Relaxed structures: Fm-3m Cu(111) on R-3m PtCoO2(0001)

4 cells of Cu(111) on 3 of PtCoO2(0001), with [1-10] along [10-10]; the film is strained by −3.4% and −3.4% in the plane and +2.0% along its normal. The learned potential PET-MAD placed the film on the substrate, for up to three pairs of terminations. DFT then relaxed up to 6 Å on each side of the interface, with the rest of the substrate held and the rest of the film rigid, and the same atoms of each slab alone.

The interface (Co6Cu24O12Pt6), relaxed in r2SCAN+rVV10:
48
Lattice="0 4.8763 0 -4.223 -2.4382 0 0 0 35.84" pbc="T T F"
O -4.221 0.813 6.667
O -1.405 0.813 6.667
O -2.813 3.251 6.667
Co -4.221 -0.813 7.537
Co -2.814 1.625 7.537
Co -1.406 4.063 7.537
O -2.814 -0.002 8.533
O -4.221 2.436 8.533
O -1.406 2.436 8.533
Pt -2.816 -0.001 10.504
Pt -1.408 2.437 10.504
Pt 0 4.875 10.504
O -2.818 0 12.504
O -0.001 0.002 12.503
O -1.409 2.438 12.504
Co -2.819 -1.624 13.474
Co -1.408 0.814 13.474
Co -0.001 3.25 13.474
O -1.408 -0.81 14.432
O -2.817 1.624 14.43
O -0.001 1.626 14.425
Pt -2.809 1.635 16.541
Pt -1.411 4.058 16.536
Pt -4.217 -0.808 16.574
Cu -2.134 0.399 18.706
Cu -2.126 2.839 18.709
Cu -0.011 4.059 18.706
Cu -0.02 1.616 18.977
Cu -1.424 -0.818 20.817
Cu -3.53 0.412 20.919
Cu -1.442 1.619 20.919
Cu -3.528 2.825 20.918
Cu -2.833 -0.828 22.988
Cu -0.729 0.387 22.986
Cu -2.839 1.61 23.018
Cu -0.73 2.834 22.988
Cu -2.147 0.37 25.093
Cu -0.036 1.589 25.093
Cu -2.147 2.808 25.093
Cu -0.036 4.027 25.093
Cu -3.56 0.364 27.165
Cu -1.448 1.583 27.165
Cu -3.56 2.802 27.165
Cu -1.448 4.021 27.165
Cu -2.855 -0.854 29.243
Cu -0.744 0.365 29.243
Cu -2.855 1.584 29.243
Cu -0.744 2.803 29.243

The strained slab of Fm-3m Cu(111) alone (Cu24), relaxed in r2SCAN+rVV10:
24
Lattice="0 4.8763 0 -4.223 -2.4382 0 0 0 24" pbc="T T F"
Cu -4.218 -0.784 6.762
Cu -2.107 0.435 6.762
Cu -4.218 1.654 6.762
Cu -2.107 2.873 6.762
Cu -3.512 -1.997 8.848
Cu -1.4 -0.778 8.848
Cu -3.512 0.442 8.848
Cu -1.4 1.661 8.848
Cu -2.826 -0.804 10.945
Cu -0.714 0.415 10.945
Cu -2.825 1.634 10.945
Cu -0.714 2.853 10.945
Cu -2.131 0.401 13.035
Cu -0.019 1.62 13.035
Cu -2.131 2.839 13.035
Cu -0.019 4.058 13.035
Cu -3.543 -2.043 15.108
Cu -1.432 -0.824 15.108
Cu -3.543 0.395 15.108
Cu -1.432 1.614 15.108
Cu -2.839 -0.823 17.186
Cu -0.727 0.397 17.186
Cu -2.839 1.616 17.186
Cu -0.727 2.835 17.186
